Relaxed structures from a DFT study of an O vacancy in amorphous In-Ga-Zn oxide (In:Ga:Zn = 1:2:1)

They can include metastable forms and reference structures, such as a clean host or a free molecule. Learned potentials proposed many of the starting structures, and made any amorphous part.

A periodic cell (Ga36In18O98Zn18), relaxed in r2SCAN:
170
Lattice="12.8631 0 0 0 12.8631 0 0 0 12.8631" pbc="T T T"
In 4.096 1.235 0.213
O 5.373 12.447 0.176
Ga 1.886 5.842 0.282
O 12.574 9.766 0.253
O 3.547 4.993 0.402
O 9.738 5.123 0.419
O 7.071 9.912 0.4
O 11.991 7.158 0.526
O 2.038 7.662 0.54
O 6.695 5.066 0.632
Zn 0.372 1.634 0.67
In 3.604 9.033 0.691
O 11.905 3.789 0.842
O 8.402 7.489 0.804
Ga 10.301 2.744 0.917
O 2.26 2.142 0.981
Ga 0.472 8.415 1.174
O 0.374 12.423 1.203
Ga 6.707 3.26 1.285
O 4.883 2.766 1.426
O 11.454 1.411 1.533
O 8.527 2.625 1.608
Ga 3.079 3.666 1.672
In 10.27 6.857 1.734
O 9.838 11.863 1.74
Ga 5.117 11.608 1.792
O 1.483 4.894 1.85
In 6.919 8.546 1.887
O 2.167 10.099 1.917
O 3.551 12.671 1.951
O 4.965 9.742 2.119
Ga 1.831 11.887 2.188
Ga 11.548 12.576 2.337
Ga 12.653 4.398 2.411
O 10.362 8.742 2.735
O 0.391 8.291 2.989
O 6.317 12.233 2.974
O 11.579 5.726 3.15
O 6.089 7.206 3.193
In 8.326 11.755 3.201
Zn 3.049 1.292 3.344
O 6.702 3.704 3.331
O 8.967 6.382 3.34
O 3.219 3.309 3.523
O 12.199 11.162 3.496
O 1.546 0.179 3.593
Zn 8.407 2.446 3.57
Zn 7.128 5.636 3.569
Ga 11.82 9.395 3.597
Zn 1.997 9.236 3.726
O 7.462 9.648 3.718
O 0.081 3.246 3.824
O 11.154 0.591 4.027
Zn 9.019 8.324 3.997
O 3.351 7.93 4.078
O 10.022 3.39 4.185
In 5.168 8.905 4.212
O 8.32 0.714 4.332
Ga 9.984 5.228 4.423
Ga 11.508 2.32 4.546
Zn 12.738 6.736 4.514
In 5.071 3.3 4.594
Zn 1.731 3.959 4.696
Zn 5.348 12.306 4.665
O 4.395 1.169 4.851
O 4.282 10.695 4.945
O 9.47 10.971 4.869
Zn 0.701 12.168 4.966
O 1.497 5.837 5.099
O 12.078 8.5 5.222
O 1.598 10.31 5.286
O 8.186 5.226 5.405
O 4.452 5.363 5.446
Ga 3.107 6.673 5.361
Ga 10.66 12.265 5.362
O 11.069 5.842 5.78
O 8.987 8.286 5.945
In 7.815 10.088 5.92
O 6.234 8.376 6.043
O 6.752 11.952 6.002
Ga 8.008 0.617 6.169
O 2.062 2.672 6.17
O 11.832 2.084 6.349
O 7.237 2.363 6.346
O 12.227 12.036 6.33
Ga 3.024 10.898 6.405
Ga 3.384 1.38 6.465
Zn 0.15 9.959 6.522
In 7.596 6.817 6.597
Zn 10.796 7.928 6.575
O 2.302 12.677 6.569
O 4.711 3.045 6.706
O 9.777 0.275 6.79
Zn 8.163 3.939 6.855
O 3.402 7.667 6.989
Ga 0.535 2.679 7.155
Ga 4.722 4.846 7.213
Ga 11.18 5.029 7.44
O 6.478 5.265 7.653
In 5.111 8.827 7.733
O 11.662 9.36 7.685
O 4.441 10.751 7.671
Ga 11.517 0.642 7.776
Ga 6.015 1.991 7.771
O 12.82 4.293 7.772
O 4.553 0.736 7.87
Ga 6.017 11.822 7.947
O 7.216 0.458 8.023
O 9.671 4.127 7.993
O 7.126 10.179 7.952
O 1.639 10.495 7.971
Ga 1.178 12.357 8.194
O 0.493 1.275 8.317
O 11.125 6.723 8.257
O 3.682 5.356 8.619
Ga 2.808 7.001 8.629
O 8.262 6.977 8.561
Zn 12.615 7.978 8.815
O 1.063 6.643 8.898
O 12.234 12.032 8.936
Zn 8.875 0.392 9.076
Ga 11.199 10.492 9.13
O 9.512 11.455 9.183
O 10.605 1.413 9.261
O 5.662 2.961 9.275
Ga 8.357 10.046 9.338
O 5.476 7.692 9.403
Ga 9.803 7.184 9.476
O 9.852 9.021 9.587
O 2.38 12.599 9.632
Ga 4.132 0.29 9.715
In 0.668 4.743 9.738
In 6.763 6.026 9.687
O 2.103 3.288 9.768
O 5.587 12.055 9.841
Zn 3.922 3.763 9.949
O 3.021 8.425 9.856
In 9.785 3.298 9.96
O 8.087 1.901 10.182
O 12.486 9.383 10.19
In 1.847 10.211 10.161
Zn 1.678 1.555 10.43
O 11.587 4.199 10.425
O 7.207 9.686 10.678
Ga 6.726 3.231 10.754
O 8.107 4.549 10.756
Ga 4.621 8.398 10.866
Zn 11.384 0.852 10.969
O 3.824 1.539 11.043
O 5.387 4.798 10.972
O 10.533 6.865 11.111
O 7.582 7.065 11.35
O 0.339 0.989 11.651
O 0.832 5.486 11.731
In 6.252 11.223 11.689
In 11.355 8.67 11.821
O 4.316 9.974 11.782
O 11.142 11.977 11.808
Ga 8.278 1.32 11.985
O 9.971 2.129 12.034
Ga 8.037 8.734 12.125
In 0.334 11.577 12.111
O 8.198 12.377 12.102
In 11.605 5.312 12.181
O 9.63 9.66 12.339
O 6.77 2.347 12.411
Ga 8.208 5.778 12.527
O 4.803 7.429 12.469
Ga 5.138 5.62 12.618
Ga 9.682 11.449 12.774

A periodic cell (Ga36In18O98Zn18), relaxed in HSE06:
170
Lattice="12.8631 0 0 0 12.8631 0 0 0 12.8631" pbc="T T T"
In 4.122 1.222 0.215
O 12.599 9.745 0.232
O 5.381 12.433 0.171
Ga 1.873 5.828 0.286
O 3.533 4.978 0.398
O 9.72 5.195 0.406
O 7.052 9.915 0.394
O 11.968 7.165 0.534
O 6.679 5.068 0.621
O 2.039 7.642 0.564
Zn 0.404 1.577 0.67
In 3.599 9.02 0.691
O 8.376 7.515 0.818
Ga 10.304 2.691 0.926
O 11.835 3.807 0.865
O 2.285 2.112 0.982
Ga 0.462 8.392 1.169
O 0.389 12.389 1.193
Ga 6.714 3.265 1.274
O 4.896 2.76 1.41
O 11.484 1.39 1.533
O 8.532 2.648 1.622
Ga 3.074 3.649 1.659
In 10.251 6.866 1.737
O 9.827 11.872 1.741
O 1.463 4.858 1.834
Ga 5.134 11.592 1.783
In 6.917 8.573 1.896
O 2.194 10.096 1.916
O 3.573 12.658 1.943
O 4.963 9.732 2.112
Ga 1.855 11.879 2.17
Ga 11.547 12.563 2.34
Ga 12.629 4.395 2.411
O 10.362 8.734 2.746
O 0.392 8.306 2.981
O 6.331 12.213 2.966
O 11.573 5.732 3.152
O 6.1 7.232 3.2
In 8.334 11.78 3.213
Zn 3.062 1.274 3.334
O 6.68 3.717 3.341
O 8.968 6.381 3.346
O 3.217 3.303 3.508
O 12.178 11.16 3.495
O 1.558 0.161 3.573
Zn 8.395 2.468 3.583
Zn 7.125 5.65 3.58
Ga 11.822 9.39 3.594
Zn 2.004 9.23 3.719
O 7.467 9.654 3.724
O 0.062 3.25 3.825
O 11.141 0.596 4.025
Zn 9.011 8.324 4.003
O 3.361 7.934 4.101
O 10.015 3.399 4.208
In 5.171 8.904 4.217
O 8.301 0.73 4.339
Ga 9.988 5.236 4.426
Zn 12.731 6.73 4.522
Ga 11.497 2.321 4.552
In 5.047 3.312 4.583
Zn 1.724 3.949 4.684
Zn 5.365 12.31 4.659
O 4.397 1.177 4.846
O 4.301 10.695 4.941
O 9.45 10.999 4.879
Zn 0.707 12.153 4.947
O 1.501 5.833 5.088
O 12.083 8.503 5.216
O 1.613 10.311 5.283
O 8.187 5.257 5.421
O 4.443 5.355 5.442
Ga 3.104 6.666 5.363
Ga 10.662 12.273 5.365
O 11.077 5.836 5.78
In 7.809 10.094 5.915
O 8.982 8.302 5.952
O 6.761 11.956 6.005
O 6.229 8.375 6.054
Ga 8.013 0.617 6.177
O 2.071 2.682 6.182
O 11.841 2.079 6.345
O 12.231 12.034 6.312
O 7.272 2.358 6.398
Ga 3.036 10.911 6.391
Ga 3.392 1.384 6.461
Zn 0.161 9.972 6.523
In 7.602 6.837 6.614
Zn 10.798 7.946 6.573
O 2.315 12.68 6.563
O 4.74 3.05 6.689
O 9.783 0.283 6.794
Zn 8.172 3.959 6.857
O 3.394 7.647 6.998
Ga 0.536 2.681 7.153
Ga 4.736 4.847 7.205
Ga 11.187 5.034 7.441
O 4.455 10.737 7.649
O 6.472 5.296 7.662
In 5.09 8.812 7.725
O 11.687 9.349 7.686
Ga 11.528 0.644 7.781
Ga 6.023 1.985 7.781
O 12.811 4.278 7.798
O 4.551 0.752 7.872
O 7.145 10.183 7.943
O 7.209 0.44 8.035
O 9.686 4.129 7.994
O 1.651 10.508 7.971
Ga 6.029 11.802 7.951
O 11.114 6.726 8.247
Ga 1.189 12.364 8.188
O 0.493 1.272 8.3
O 3.684 5.351 8.602
Ga 2.789 6.98 8.629
O 8.264 6.968 8.568
Zn 12.602 7.953 8.838
O 1.055 6.615 8.923
O 12.24 12.025 8.91
Zn 8.892 0.396 9.053
Ga 11.206 10.487 9.113
O 9.53 11.458 9.18
O 10.617 1.417 9.265
O 5.661 2.956 9.281
Ga 8.367 10.062 9.333
O 5.471 7.716 9.406
Ga 9.804 7.196 9.472
O 9.849 9.026 9.561
O 2.383 12.618 9.618
Ga 4.135 0.283 9.707
In 6.76 6.051 9.693
O 2.099 3.304 9.83
In 0.646 4.725 9.768
O 2.995 8.413 9.85
O 5.572 12.033 9.834
In 9.786 3.303 9.948
Zn 3.924 3.782 9.933
In 1.819 10.202 10.145
O 8.101 1.92 10.169
O 12.468 9.378 10.189
O 11.568 4.199 10.449
Zn 1.711 1.546 10.458
Ga 6.736 3.25 10.745
O 8.103 4.565 10.739
O 7.232 9.711 10.68
Ga 4.582 8.386 10.864
Zn 11.388 0.852 10.979
O 5.391 4.814 10.963
O 3.831 1.501 11.059
O 10.566 6.886 11.088
O 7.583 7.085 11.351
O 0.347 0.974 11.65
In 6.241 11.213 11.68
O 0.799 5.484 11.751
In 11.35 8.678 11.826
O 4.312 9.952 11.794
O 11.147 11.977 11.824
Ga 8.274 1.318 11.958
O 9.964 2.108 12.046
Ga 8.032 8.752 12.131
In 0.331 11.562 12.1
O 8.196 12.381 12.095
In 11.575 5.322 12.191
O 9.632 9.665 12.345
O 6.79 2.363 12.399
Ga 8.182 5.807 12.535
O 4.764 7.41 12.454
Ga 5.117 5.611 12.612
Ga 9.675 11.457 12.771
